Relaxed structures from a DFT study of interstitial C at the coincidence interface of B20 CoSi(001) with N-terminated TiN(111)

They can include metastable forms and reference structures, such as a clean host or a free molecule. Learned potentials proposed many of the starting structures, and made any amorphous part.

A slab (CCo72N60Si72Ti45, net moment 2 μB), relaxed in r2SCAN with the first 54 atoms held:
250
Lattice="8.7644 0 0 -4.3822 13.1466 0 0 0 33.54" pbc="T T F"
Ti 0.09 1.75 12.358
Ti 4.493 4.379 12.439
Ti 5.977 6.956 12.363
Ti 0.124 12.297 12.391
Ti 3.074 1.722 12.526
Ti 6.015 1.684 12.485
Ti -1.369 4.309 12.524
Ti 1.597 4.384 12.499
Ti 3.064 6.923 12.493
Ti 0.034 7.047 12.517
Ti 1.582 9.596 12.526
Ti 4.477 9.56 12.533
Ti -2.784 12.291 12.535
Ti -1.312 9.662 12.608
Ti 3.059 12.15 12.653
N 1.532 2.603 13.435
N 5.948 5.239 13.408
N 1.576 13.132 13.424
N 3.077 0.031 13.474
N 4.574 2.638 13.506
N 7.462 2.602 13.509
N 3.011 5.203 13.504
N 0.084 5.272 13.478
N 4.559 7.703 13.53
N 0.142 0.105 13.58
N -1.406 7.953 13.558
N 3.033 10.432 13.644
N 0.186 10.664 13.57
N 1.567 7.877 13.677
N -2.846 10.471 13.704
Co 2.188 0.262 15.104
Si 5.294 2.733 15.118
Si 1.304 2.799 15.143
Si 5.327 7.133 15.095
Co -2.133 9.058 15.113
Co 2.132 9.245 15.105
Si 0.887 11.247 15.142
Co 6.234 0.248 15.21
Si -0.209 4.94 15.222
Co 2.172 4.979 15.244
Co 6.237 5.01 15.233
Si 1.281 7.085 15.272
Si -3.098 11.272 15.275
Si 8.546 0.301 15.36
Co 7.627 2.656 15.5
Co 3.392 11.308 16.004
Si 4.17 0.264 16.083
Si 4.188 4.735 16.123
Si -0.113 9.065 16.114
Si 4.215 9.076 16.132
Co -0.956 6.961 16.166
Co 3.294 2.582 16.253
Co 3.347 6.999 16.317
Co -1.056 11.274 16.318
C 1.586 5.157 5.968
N 0.369 5.231 6.201
N 2.8 5.234 6.206
N 1.581 2.608 6.544
N 7.443 2.649 6.513
N 4.486 2.651 6.518
N 5.963 5.308 6.492
N -1.332 7.885 6.521
N 4.491 7.884 6.523
N -2.802 10.515 6.539
N 0.124 10.526 6.529
N 3.04 10.521 6.538
N -4.268 13.133 6.512
N -1.334 13.137 6.509
N 1.583 13.144 6.501
N 1.579 7.885 6.632
Ti 1.58 0.859 7.3
Ti 4.51 0.89 7.28
Ti 7.421 0.892 7.28
Ti 5.964 3.56 7.279
Ti -1.385 6.235 7.328
Ti 4.54 6.229 7.318
Ti -2.806 8.814 7.318
Ti 0.11 8.848 7.338
Ti -1.341 11.428 7.312
Ti 1.582 11.439 7.317
Ti 4.502 11.426 7.327
Ti 0.116 3.395 7.412
Ti 3.051 3.385 7.434
Ti 3.051 8.847 7.353
Ti 1.577 6.379 7.711
N -1.32 4.377 8.747
N 4.479 4.387 8.749
N 5.967 6.985 8.719
N 0.117 1.75 8.776
N 5.963 1.738 8.793
N 3.045 1.751 8.767
N 1.578 4.397 8.788
N 0.094 7.014 8.822
N 3.059 7.013 8.82
N -1.338 9.627 8.827
N 4.504 9.627 8.829
N -2.803 12.261 8.822
N 0.126 12.253 8.812
N 3.046 12.253 8.814
N 1.578 9.634 8.862
Ti 3.03 0.022 9.938
Ti 7.399 2.641 9.92
Ti 5.957 5.247 9.939
Ti 1.608 13.14 9.949
Ti 1.583 2.634 9.978
Ti 4.52 2.618 9.962
Ti 0.113 5.22 10.021
Ti 3.048 5.218 9.986
Ti -1.319 7.893 9.955
Ti 4.472 7.862 9.976
Ti -2.804 10.492 10.022
Ti 0.122 10.527 9.977
Ti 3.055 10.499 10.02
Ti -4.266 13.134 9.973
Ti 1.583 7.904 10.063
N 5.971 3.485 11.148
N 1.593 0.854 11.19
N 4.506 0.889 11.167
N 7.427 0.86 11.153
N 0.099 3.502 11.157
N 3.039 3.482 11.184
N -1.334 6.138 11.163
N 1.559 6.125 11.218
N 4.495 6.106 11.17
N -2.797 8.786 11.216
N -1.354 11.39 11.207
N 1.61 11.384 11.204
N 3.047 8.739 11.27
N 0.098 8.789 11.256
N 4.503 11.371 11.261
Co 1.008 1.594 17.077
Co 5.559 1.697 17.278
Si 6.507 3.893 17.303
Si 1.96 3.914 17.408
Co 1.144 6.014 17.409
Si -2.329 8.254 17.447
Co -3.236 10.381 17.394
Co 1.186 10.422 17.413
Si 2.046 12.641 17.382
Si -2.401 12.692 17.405
Co 5.551 6.049 17.461
Si 2.024 8.308 17.49
Si 7.749 1.696 18.06
Si -0.956 6.026 18.233
Si 3.408 1.667 18.255
Co 4.329 3.82 18.327
Si 3.412 6.059 18.332
Si -0.955 10.438 18.341
Si 3.385 10.484 18.255
Co -0.091 12.607 18.332
Co 4.275 12.584 18.309
Co -0.115 3.782 18.352
Co -0.087 8.191 18.353
Co 4.299 8.22 18.369
Co 6.481 0.381 19.542
Co 2.06 0.377 19.566
Si 1.2 2.48 19.609
Si 5.618 2.483 19.591
Co 2.076 4.724 19.586
Co 6.479 4.723 19.556
Co -2.299 9.124 19.612
Co 2.082 9.141 19.623
Si -3.173 11.277 19.647
Si 1.22 11.288 19.648
Si 1.216 6.874 19.665
Si 5.611 6.881 19.668
Si 8.597 0.329 20.431
Si 4.224 0.323 20.451
Co 3.344 2.545 20.479
Co 7.722 2.56 20.488
Si -0.152 4.688 20.463
Si 4.229 4.681 20.465
Co -1.025 6.92 20.521
Co 3.354 6.929 20.529
Si -0.157 9.071 20.488
Si 4.221 9.087 20.484
Co -1.027 11.325 20.523
Co 3.354 11.328 20.51
Co 1.158 1.634 21.777
Co 5.551 1.633 21.765
Si 2.033 3.865 21.833
Si 6.42 3.866 21.841
Co 1.163 6.009 21.8
Co 5.547 6.002 21.79
Si -2.345 8.255 21.849
Co -3.221 10.404 21.794
Co 1.16 10.408 21.793
Si -2.353 12.646 21.832
Si 2.039 12.651 21.827
Si 2.036 8.258 21.851
Si 3.407 1.683 22.636
Si 7.788 1.683 22.639
Co -0.107 3.822 22.706
Co 4.274 3.821 22.7
Si -0.974 6.06 22.656
Si 3.409 6.06 22.658
Co -0.106 8.21 22.715
Co 4.276 8.21 22.713
Si -0.978 10.452 22.659
Si 3.405 10.455 22.654
Co -0.105 12.598 22.698
Co 4.275 12.598 22.699
Co 2.095 0.375 23.975
Co 6.477 0.374 23.977
Si 1.204 2.509 24.048
Si 5.586 2.508 24.045
Co 2.095 4.75 23.981
Co 6.476 4.752 23.982
Co -2.287 9.137 23.988
Co 2.094 9.141 23.986
Si 1.206 6.891 24.057
Si 5.587 6.892 24.056
Si -3.179 11.279 24.052
Si 1.204 11.282 24.053
Si 4.22 0.31 24.861
Si 8.601 0.309 24.862
Co 3.339 2.535 24.869
Co 7.72 2.535 24.871
Si -0.161 4.688 24.867
Si 4.222 4.687 24.865
Co -1.043 6.916 24.879
Co 3.34 6.916 24.878
Si -0.162 9.073 24.871
Si 4.22 9.073 24.87
Co -1.044 11.304 24.876
Co 3.339 11.303 24.875
Co 1.199 1.603 26.149
Co 5.581 1.604 26.149
Co 1.199 5.984 26.155
Co 5.581 5.984 26.155
Co -3.184 10.371 26.155
Co 1.198 10.371 26.154
Si 2.071 3.837 26.415
Si 6.453 3.838 26.416
Si -2.313 8.223 26.417
Si 2.069 8.222 26.418
Si -2.313 12.606 26.417
Si 2.07 12.607 26.415
Si 3.439 1.606 27.034
Si 7.821 1.606 27.035
Co -0.123 3.778 26.99
Co 4.259 3.778 26.989
Si -0.943 5.986 27.04
Si 3.439 5.986 27.039
Co -0.125 8.162 26.994
Co 4.258 8.161 26.993
Si -0.944 10.372 27.039
Si 3.438 10.372 27.038
Co -0.124 12.546 26.989
Co 4.258 12.546 26.989

A slab (CCo72N60Si72Ti45, net moment 2.1 μB), relaxed in r2SCAN with the first 54 atoms held:
250
Lattice="8.7644 0 0 -4.3822 13.1466 0 0 0 33.54" pbc="T T F"
Ti 0.09 1.75 12.358
Ti 4.493 4.379 12.439
Ti 5.977 6.956 12.363
Ti 0.124 12.297 12.391
Ti 3.074 1.722 12.526
Ti 6.015 1.684 12.485
Ti -1.369 4.309 12.524
Ti 1.597 4.384 12.499
Ti 3.064 6.923 12.493
Ti 0.034 7.047 12.517
Ti 1.582 9.596 12.526
Ti 4.477 9.56 12.533
Ti -2.784 12.291 12.535
Ti -1.312 9.662 12.608
Ti 3.059 12.15 12.653
N 1.532 2.603 13.435
N 5.948 5.239 13.408
N 1.576 13.132 13.424
N 3.077 0.031 13.474
N 4.574 2.638 13.506
N 7.462 2.602 13.509
N 3.011 5.203 13.504
N 0.084 5.272 13.478
N 4.559 7.703 13.53
N 0.142 0.105 13.58
N -1.406 7.953 13.558
N 3.033 10.432 13.644
N 0.186 10.664 13.57
N 1.567 7.877 13.677
N -2.846 10.471 13.704
Co 2.188 0.262 15.104
Si 5.294 2.733 15.118
Si 1.304 2.799 15.143
Si 5.327 7.133 15.095
Co -2.133 9.058 15.113
Co 2.132 9.245 15.105
Si 0.887 11.247 15.142
Co 6.234 0.248 15.21
Si -0.209 4.94 15.222
Co 2.172 4.979 15.244
Co 6.237 5.01 15.233
Si 1.281 7.085 15.272
Si -3.098 11.272 15.275
Si 8.546 0.301 15.36
Co 7.627 2.656 15.5
Co 3.392 11.308 16.004
Si 4.17 0.264 16.083
Si 4.188 4.735 16.123
Si -0.113 9.065 16.114
Si 4.215 9.076 16.132
Co -0.956 6.961 16.166
Co 3.294 2.582 16.253
Co 3.347 6.999 16.317
Co -1.056 11.274 16.318
C 3.845 9.329 5.989
N 4.396 8.236 6.188
N 3.188 10.346 6.256
N 3.061 0.03 6.507
N 7.425 2.641 6.491
N 1.582 2.658 6.491
N 4.509 2.65 6.487
N 0.098 5.299 6.504
N 3.048 5.307 6.502
N 5.932 5.324 6.491
N -1.381 7.953 6.543
N 0.179 10.548 6.526
N -4.24 13.129 6.549
N 1.608 13.119 6.521
N 1.6 7.918 6.635
N -2.773 10.556 6.593
Ti 4.522 0.938 7.274
Ti 7.443 0.943 7.291
Ti 1.608 0.958 7.285
Ti 0.118 3.572 7.266
Ti 3.046 3.56 7.266
Ti 5.966 3.569 7.25
Ti 4.487 6.099 7.348
Ti -1.355 6.215 7.295
Ti 1.551 6.158 7.322
Ti 0.111 8.831 7.322
Ti -1.29 11.48 7.319
Ti 1.569 11.472 7.355
Ti -2.716 8.893 7.454
Ti 4.611 11.531 7.469
Ti 2.894 8.672 7.778
N 4.5 4.417 8.731
N 0.122 1.74 8.797
N 5.973 1.739 8.784
N 3.047 1.752 8.782
N -1.349 4.376 8.779
N 1.576 4.378 8.787
N 0.104 7.001 8.84
N 3.036 6.995 8.817
N 5.94 7.038 8.772
N -1.329 9.64 8.815
N 1.564 9.637 8.848
N 4.497 9.631 8.842
N 0.151 12.244 8.776
N 3.059 12.204 8.796
N -2.784 12.259 8.81
Ti 1.583 2.636 9.922
Ti 4.508 2.645 9.928
Ti 7.42 2.659 9.892
Ti 3.029 5.308 9.936
Ti 5.975 5.304 9.928
Ti -1.347 13.139 9.932
Ti 0.109 5.273 9.974
Ti -1.33 7.891 9.98
Ti 4.517 7.903 10.04
Ti 0.132 10.478 9.981
Ti -4.267 13.139 10.002
Ti 1.625 13.139 9.951
Ti 1.564 7.867 10.075
Ti -2.814 10.483 10.063
Ti 3.078 10.517 10.066
N 0.108 3.504 11.139
N 5.964 3.498 11.129
N 1.605 0.868 11.182
N 4.509 0.906 11.151
N 7.426 0.874 11.156
N 3.04 3.49 11.159
N -1.327 6.133 11.168
N 1.553 6.115 11.225
N 4.488 6.101 11.169
N -2.784 8.782 11.241
N -1.346 11.406 11.212
N 1.61 11.391 11.212
N 3.035 8.724 11.278
N 0.099 8.787 11.268
N 4.506 11.38 11.284
Co 1.008 1.595 17.077
Co 5.558 1.698 17.279
Si 6.506 3.893 17.302
Si 1.959 3.914 17.408
Co 1.143 6.014 17.408
Si -2.33 8.255 17.445
Co -3.236 10.38 17.393
Co 1.185 10.422 17.412
Si 2.045 12.642 17.381
Si -2.401 12.692 17.404
Co 5.55 6.05 17.459
Si 2.024 8.309 17.488
Si 7.748 1.696 18.059
Si -0.957 6.026 18.232
Si 3.408 1.667 18.256
Co 4.329 3.821 18.326
Si 3.412 6.059 18.331
Si -0.956 10.438 18.341
Si 3.385 10.485 18.254
Co -0.092 12.607 18.332
Co 4.275 12.585 18.307
Co -0.116 3.782 18.35
Co -0.087 8.191 18.352
Co 4.299 8.22 18.368
Co 6.48 0.381 19.541
Co 2.06 0.377 19.566
Si 1.199 2.48 19.608
Si 5.617 2.483 19.591
Co 2.075 4.725 19.585
Co 6.479 4.724 19.555
Co -2.299 9.124 19.611
Co 2.082 9.141 19.622
Si -3.173 11.277 19.646
Si 1.219 11.288 19.648
Si 1.216 6.874 19.664
Si 5.61 6.881 19.668
Si 4.223 0.323 20.45
Si 8.596 0.329 20.43
Co 3.343 2.546 20.479
Co 7.721 2.56 20.487
Si -0.153 4.688 20.462
Si 4.228 4.682 20.464
Co -1.026 6.92 20.52
Co 3.353 6.929 20.528
Si -0.157 9.072 20.487
Si 4.221 9.088 20.483
Co -1.028 11.326 20.523
Co 3.353 11.329 20.509
Co 1.157 1.634 21.776
Co 5.55 1.634 21.764
Si 2.032 3.865 21.832
Si 6.42 3.866 21.84
Co 1.162 6.009 21.799
Co 5.546 6.003 21.789
Si -2.345 8.256 21.848
Si 2.035 8.258 21.85
Co -3.222 10.404 21.793
Co 1.159 10.408 21.793
Si -2.354 12.646 21.831
Si 2.038 12.652 21.826
Si 3.406 1.684 22.636
Si 7.787 1.683 22.638
Co -0.108 3.823 22.705
Co 4.274 3.822 22.699
Si -0.975 6.061 22.656
Si 3.408 6.061 22.657
Co -0.107 8.21 22.715
Co 4.275 8.211 22.712
Si -0.978 10.453 22.658
Si 3.404 10.455 22.653
Co -0.105 12.598 22.698
Co 4.274 12.599 22.698
Co 2.094 0.376 23.974
Co 6.476 0.375 23.976
Si 1.203 2.51 24.047
Si 5.586 2.508 24.044
Co 2.094 4.75 23.98
Co 6.476 4.752 23.982
Co -2.288 9.138 23.987
Co 2.094 9.141 23.985
Si 1.205 6.892 24.056
Si 5.587 6.892 24.055
Si -3.18 11.28 24.051
Si 1.203 11.282 24.052
Si 4.219 0.31 24.861
Si 8.601 0.31 24.861
Co 3.339 2.535 24.869
Co 7.719 2.536 24.871
Si -0.162 4.689 24.866
Si 4.221 4.688 24.864
Co -1.043 6.917 24.878
Co 3.339 6.917 24.877
Si -0.163 9.074 24.87
Si 4.22 9.074 24.869
Co -1.044 11.304 24.875
Co 3.339 11.303 24.875
Co 1.198 1.604 26.149
Co 5.58 1.605 26.148
Co 1.198 5.985 26.155
Co 5.58 5.985 26.154
Co -3.185 10.371 26.154
Co 1.197 10.371 26.154
Si 2.07 3.838 26.414
Si 6.452 3.838 26.415
Si -2.314 8.223 26.416
Si 2.069 8.223 26.417
Si -2.313 12.606 26.416
Si 2.069 12.607 26.414
Si 3.438 1.607 27.033
Si 7.82 1.607 27.034
Co -0.124 3.778 26.989
Co 4.258 3.778 26.989
Si -0.944 5.986 27.039
Si 3.438 5.986 27.038
Co -0.126 8.162 26.993
Co 4.257 8.162 26.992
Si -0.945 10.373 27.038
Si 3.437 10.372 27.038
Co -0.125 12.547 26.988
Co 4.257 12.547 26.989

A slab (CCo72N60Si72Ti45, net moment 1.3 μB), relaxed in r2SCAN with the first 54 atoms held:
250
Lattice="8.7644 0 0 -4.3822 13.1466 0 0 0 33.54" pbc="T T F"
Ti 0.09 1.75 12.358
Ti 4.493 4.379 12.439
Ti 5.977 6.956 12.363
Ti 0.124 12.297 12.391
Ti 3.074 1.722 12.526
Ti 6.015 1.684 12.485
Ti -1.369 4.309 12.524
Ti 1.597 4.384 12.499
Ti 3.064 6.923 12.493
Ti 0.034 7.047 12.517
Ti 1.582 9.596 12.526
Ti 4.477 9.56 12.533
Ti -2.784 12.291 12.535
Ti -1.312 9.662 12.608
Ti 3.059 12.15 12.653
N 1.532 2.603 13.435
N 5.948 5.239 13.408
N 1.576 13.132 13.424
N 3.077 0.031 13.474
N 4.574 2.638 13.506
N 7.462 2.602 13.509
N 3.011 5.203 13.504
N 0.084 5.272 13.478
N 4.559 7.703 13.53
N 0.142 0.105 13.58
N -1.406 7.953 13.558
N 3.033 10.432 13.644
N 0.186 10.664 13.57
N 1.567 7.877 13.677
N -2.846 10.471 13.704
Co 2.188 0.262 15.104
Si 5.294 2.733 15.118
Si 1.304 2.799 15.143
Si 5.327 7.133 15.095
Co -2.133 9.058 15.113
Co 2.132 9.245 15.105
Si 0.887 11.247 15.142
Co 6.234 0.248 15.21
Si -0.209 4.94 15.222
Co 2.172 4.979 15.244
Co 6.237 5.01 15.233
Si 1.281 7.085 15.272
Si -3.098 11.272 15.275
Si 8.546 0.301 15.36
Co 7.627 2.656 15.5
Co 3.392 11.308 16.004
Si 4.17 0.264 16.083
Si 4.188 4.735 16.123
Si -0.113 9.065 16.114
Si 4.215 9.076 16.132
Co -0.956 6.961 16.166
Co 3.294 2.582 16.253
Co 3.347 6.999 16.317
Co -1.056 11.274 16.318
N 0.122 0.021 6.531
N 3.042 0.026 6.529
N 5.965 0.025 6.524
N 1.582 2.662 6.504
N 4.502 2.662 6.503
N 7.426 2.662 6.5
N 0.123 5.305 6.514
N 3.039 5.304 6.512
N 5.963 5.306 6.503
N -1.339 7.935 6.531
N 1.583 7.931 6.54
N 4.5 7.935 6.536
N -2.802 10.55 6.55
N 0.122 10.55 6.544
N 3.043 10.547 6.552
Ti 1.579 0.947 7.276
Ti 4.505 0.944 7.272
Ti 7.428 0.947 7.271
Ti 0.122 3.582 7.26
Ti 3.043 3.583 7.263
Ti 5.963 3.583 7.252
Ti -1.34 6.213 7.279
Ti 1.581 6.211 7.294
Ti 4.503 6.209 7.28
Ti -2.804 8.83 7.312
Ti 0.123 8.83 7.309
Ti 3.042 8.832 7.323
Ti -1.34 11.456 7.306
Ti 1.583 11.459 7.309
Ti 4.502 11.455 7.323
N 0.121 1.745 8.816
N 3.043 1.745 8.82
N 5.964 1.741 8.814
N -1.342 4.372 8.8
N 1.583 4.371 8.813
N 4.5 4.38 8.802
N 0.119 7.015 8.837
N 3.034 7.012 8.837
N 5.969 7.016 8.82
N 0.123 12.251 8.842
N 3.047 12.251 8.844
N -1.337 9.64 8.859
N 1.577 9.633 8.869
N 4.504 9.64 8.858
N -2.802 12.255 8.854
Ti 3.028 0 9.935
Ti 1.578 2.637 9.912
Ti 4.504 2.637 9.935
Ti 7.42 2.666 9.882
Ti 3.038 5.276 9.927
Ti 5.96 5.293 9.919
Ti 1.61 13.141 9.945
Ti 0.119 5.291 9.973
Ti -1.337 7.916 9.954
Ti 1.584 7.895 10.007
Ti 4.485 7.902 9.986
Ti -2.807 10.496 10.02
Ti 0.127 10.52 9.97
Ti 3.053 10.496 10.022
Ti -4.267 13.12 9.984
N 0.106 3.503 11.142
N 5.969 3.494 11.139
N 1.592 0.863 11.187
N 4.505 0.898 11.166
N 7.428 0.865 11.156
N 3.038 3.496 11.169
N -1.325 6.144 11.161
N 1.559 6.131 11.203
N 4.488 6.108 11.163
N -2.799 8.778 11.224
N 0.11 8.78 11.246
N -1.351 11.396 11.216
N 1.608 11.383 11.21
N 3.036 8.729 11.258
N 4.5 11.371 11.272
Co 1.008 1.595 17.075
Co 5.558 1.698 17.279
Si 6.506 3.893 17.304
Si 1.96 3.914 17.409
Co 1.144 6.014 17.41
Si -2.329 8.252 17.447
Co -3.234 10.379 17.393
Co 1.187 10.421 17.411
Si 2.046 12.642 17.38
Si -2.401 12.691 17.403
Co 5.551 6.048 17.461
Si 2.024 8.307 17.49
Si 7.749 1.697 18.058
Si -0.957 6.026 18.234
Si 3.407 1.667 18.255
Co 4.328 3.822 18.328
Si 3.412 6.058 18.332
Si -0.956 10.435 18.34
Si 3.386 10.482 18.253
Co -0.092 12.606 18.331
Co 4.275 12.584 18.305
Co -0.116 3.783 18.352
Co -0.087 8.189 18.353
Co 4.3 8.217 18.369
Co 6.479 0.382 19.539
Co 2.057 0.378 19.563
Si 1.198 2.482 19.608
Si 5.617 2.486 19.59
Co 2.075 4.726 19.589
Co 6.478 4.725 19.559
Co -2.298 9.12 19.614
Co 2.085 9.138 19.622
Si -3.174 11.274 19.643
Si 1.22 11.286 19.644
Si 1.216 6.873 19.668
Si 5.612 6.879 19.672
Si 4.22 0.324 20.444
Si 8.596 0.33 20.425
Co 3.341 2.549 20.477
Co 7.72 2.562 20.488
Si -0.153 4.689 20.466
Si 4.229 4.683 20.469
Co -1.023 6.917 20.526
Co 3.355 6.925 20.532
Si -0.156 9.068 20.487
Si 4.223 9.082 20.485
Co -1.029 11.323 20.518
Co 3.355 11.326 20.505
Co 1.156 1.638 21.774
Co 5.547 1.634 21.759
Si 2.03 3.868 21.837
Si 6.42 3.869 21.846
Co 1.161 6.011 21.808
Co 5.551 6.002 21.797
Co -3.218 10.398 21.79
Co 1.161 10.405 21.787
Si -2.357 12.646 21.823
Si 2.037 12.649 21.816
Si -2.343 8.249 21.855
Si 2.04 8.256 21.85
Si 3.398 1.684 22.628
Si 7.787 1.681 22.629
Si -0.979 10.45 22.649
Si 3.409 10.45 22.645
Co -0.11 3.827 22.714
Co 4.269 3.821 22.708
Si -0.977 6.063 22.676
Si 3.414 6.057 22.663
Co -0.103 8.209 22.718
Co 4.284 8.198 22.722
Co -0.111 12.6 22.685
Co 4.275 12.596 22.688
Co 2.082 0.378 23.967
Co 6.477 0.368 23.96
Si 1.199 2.515 24.044
Si 5.574 2.482 24.017
Co 6.47 4.744 24.004
Co 2.092 4.757 23.991
Co -2.281 9.133 23.994
Co 2.107 9.145 23.98
Si -3.179 11.278 24.041
Si 1.21 11.287 24.033
Si 1.22 6.904 24.056
Si 5.602 6.883 24.096
Si 4.201 0.303 24.838
Si 8.6 0.301 24.851
Co 3.32 2.535 24.872
Co 7.718 2.525 24.861
Si -0.17 4.705 24.885
Si 4.216 4.686 24.882
Co -1.034 6.94 24.922
Co 3.37 6.904 24.892
Si -0.152 9.099 24.852
Si 4.233 9.075 24.866
Co -1.045 11.314 24.854
Co 3.343 11.301 24.862
Co 5.547 1.565 26.136
Co -3.179 10.382 26.147
Co 1.213 10.393 26.135
Co 1.172 1.616 26.151
Co 1.212 6.016 26.15
Si 6.341 3.647 26.322
Co 5.612 5.894 26.262
Si 2.01 3.847 26.417
Si 2.117 8.262 26.411
Si -2.318 12.613 26.409
Si 2.071 12.593 26.414
Si -2.27 8.272 26.463
Si 3.401 1.587 27.029
Si 7.793 1.552 27.027
Co -0.201 3.776 27.019
Co 4.18 3.772 27.006
Co 4.292 8.163 26.987
Co -0.055 8.308 27.003
Si -0.948 10.427 27.025
Si 3.45 10.373 27.029
Co 4.259 12.537 26.977
Co -0.128 12.559 26.973
Si 3.397 6.004 27.061
Si -0.73 6.262 27.23
C 6.915 4.907 27.49
